Relaxed structures: Ge/In0.375Al0.25Ga0.375As0.5625P0.4375 on In0.25Al0.75As(110)

Each layer is strained to the substrate's lattice, and an alloy is one quasirandom cell.

Bulk In0.375Al0.25Ga0.375As0.5625P0.4375, strained in its (110) plane (4 Al, 9 As, 6 Ga, 6 In and 7 P atoms), relaxed in r2SCAN+rVV10:
32
Lattice="8.1614 0 0 0 11.542 0 0 0 8.0647" pbc="T T T"
As 2.029 4.156 1.022
In 8.159 5.812 1.046
As 2.016 9.874 1.022
In 4.045 11.516 1.046
In 0.026 0.026 1.097
P 6.142 4.271 1.12
In 4.093 5.765 1.101
As 6.135 9.987 1.115
P 8.143 1.547 3.147
As 4.096 1.55 3.132
Ga 1.987 2.85 3.099
Al 6.177 2.953 3.089
P 8.154 7.289 3.143
Ga 2.04 8.563 3.096
Ga 6.124 8.629 3.135
P 4.093 7.29 3.15
P 6.144 4.486 4.931
P 6.13 10.208 4.926
Al 8.13 0.005 4.955
As 2.034 4.387 5.012
Al 4.109 5.77 4.963
Ga 8.154 5.818 5.005
As 2.021 10.112 5.006
Ga 4.1 11.499 4.993
As 0.07 1.423 6.946
As 4.008 1.428 6.944
P 0.073 7.181 6.944
In 6.163 8.658 6.947
Al 2.034 2.879 6.977
In 6.123 2.97 6.997
As 4.004 7.176 6.955
Ga 1.989 8.593 6.974

A superlattice of the two layers (8 Al, 18 As, 12 Ga, 64 Ge, 12 In and 14 P atoms), relaxed in r2SCAN:
128
Lattice="8.1614 0 0 0 11.542 0 0 0 31.9887" pbc="T T T"
Ge 2.04 4.35 0.907
Ge 2.028 10.101 0.926
Ge 0.029 0.038 1.017
Ge 4.045 0.023 1.01
Ge 6.127 4.476 0.992
Ge 0.04 5.841 0.956
Ge 4.046 5.812 1.011
Ge 6.125 10.224 1.012
Ge 0.014 1.577 2.943
Ge 4.065 1.575 2.934
Ge 0.011 7.344 2.924
Ge 4.069 7.342 2.944
Ge 2.037 3.007 2.961
Ge 6.124 2.992 2.952
Ge 2.039 8.763 2.978
Ge 6.121 8.758 2.973
Ge 4.085 0.104 4.919
Ge 8.156 0.1 4.923
Ge 2.041 4.451 4.947
Ge 4.085 5.867 4.922
Ge 8.156 5.863 4.904
Ge 2.041 10.228 4.95
Ge 6.119 4.432 4.95
Ge 6.12 10.21 4.956
Ge 4.082 1.562 6.905
Ge 8.16 1.561 6.909
Ge 2.04 2.985 6.928
Ge 6.121 2.986 6.943
Ge 4.082 7.329 6.906
Ge 8.159 7.328 6.893
Ge 2.04 8.754 6.927
Ge 6.121 8.754 6.938
Ge 0 0.098 8.889
Ge 4.08 0.097 8.882
Ge 2.04 4.446 8.915
Ge 6.122 4.447 8.931
Ge 0.001 5.873 8.883
Ge 4.08 5.871 8.89
Ge 2.04 10.214 8.916
Ge 6.122 10.216 8.919
Ge 0.001 1.558 10.87
Ge 4.08 1.559 10.858
Ge 2.041 2.981 10.902
Ge 6.121 2.98 10.921
Ge 0.001 7.334 10.864
Ge 4.081 7.334 10.868
Ge 2.041 8.759 10.911
Ge 6.122 8.757 10.906
Ge 4.084 0.115 12.839
Ge 0.001 5.87 12.835
Ge 4.081 5.874 12.84
Ge 8.159 0.109 12.852
Ge 2.042 4.461 12.884
Ge 6.12 4.462 12.907
Ge 2.043 10.236 12.901
Ge 6.12 10.238 12.886
Ge 4.085 1.54 14.825
Ge 8.16 1.54 14.836
Ge 2.041 2.929 14.821
Ge 4.086 7.284 14.833
Ge 8.157 7.285 14.823
Ge 2.038 8.677 14.823
Ge 6.124 8.682 14.801
Ge 6.124 2.951 14.871
P 6.13 4.111 16.945
In 4.134 5.72 16.932
In 8.111 5.736 16.931
As 6.132 9.868 16.944
In 4.083 11.49 16.885
In 8.158 11.53 16.931
As 2.034 4.135 16.965
As 2.03 9.871 16.97
As 4.103 1.431 19.041
P 8.136 1.428 19.046
Ga 1.989 2.719 18.983
Al 6.174 2.824 18.958
P 4.1 7.171 19.043
Ga 2.042 8.437 18.979
Ga 6.123 8.507 18.997
P 8.147 7.171 19.054
P 6.144 4.379 20.783
Al 4.11 5.657 20.85
P 6.131 10.1 20.781
Al 8.13 11.432 20.845
As 2.034 4.275 20.887
Ga 8.153 5.707 20.908
As 2.02 9.994 20.885
Ga 4.099 11.382 20.89
As 0.071 1.312 22.832
As 4.006 1.314 22.838
Al 2.035 2.767 22.849
In 6.122 2.857 22.85
P 0.071 7.071 22.843
As 4.006 7.063 22.841
In 6.162 8.553 22.811
Ga 1.989 8.479 22.853
As 2.031 4.051 24.951
P 6.141 4.159 25.035
In 8.157 5.701 25.006
As 2.017 9.772 24.955
As 6.134 9.882 25.044
In 4.045 11.415 25.013
In 4.096 5.657 25.055
In 0.026 11.464 25.051
Ga 1.986 2.75 27.023
Al 6.177 2.851 27.005
Ga 2.039 8.459 27.019
P 8.143 1.447 27.105
As 4.095 1.45 27.108
P 4.091 7.187 27.106
P 8.155 7.184 27.103
Ga 6.124 8.522 27.064
P 6.143 4.386 28.824
P 6.132 10.09 28.848
As 2.035 4.281 28.931
Al 4.11 5.666 28.918
As 2.015 9.997 28.921
Al 8.128 11.429 28.901
Ga 8.152 5.716 28.971
Ga 4.098 11.373 28.954
As 0.067 1.323 30.905
As 4.013 1.321 30.917
Al 2.038 2.818 30.922
In 6.121 2.908 30.912
P 0.073 7.102 30.929
As 4.005 7.112 30.915
In 6.167 8.636 30.95
Ga 1.985 8.571 30.961
